Relaxed surfaces of Sr4V3O10 (I4/mmm)

Miller indices refer to the conventional cell with roughly a = 3.9 Å, c = 28.2 Å. A slab's termination, or an adsorbate's site, needn't be the most stable one. Unless it was free, the lattice is the bulk crystal's, which may come from another functional.

A (001) slab (10 O, 4 Sr and 3 V atoms, net moment 3 μB), relaxed in r2SCAN:
17
Lattice="3.8295 0 0 0 3.8295 0 0 0 27.0556" pbc="T T F"
O 0 0 7.727
Sr 1.915 1.915 7.908
V 0 0 9.641
O 1.915 0 9.669
O 0 1.915 9.669
O 0 0 11.617
Sr 1.915 1.915 11.627
V 0 0 13.528
O 1.915 0 13.528
O 0 1.915 13.528
O 0 0 15.438
Sr 1.915 1.915 15.428
V 0 0 17.415
O 1.915 0 17.387
O 0 1.915 17.387
Sr 1.915 1.915 19.148
O 0 0 19.328
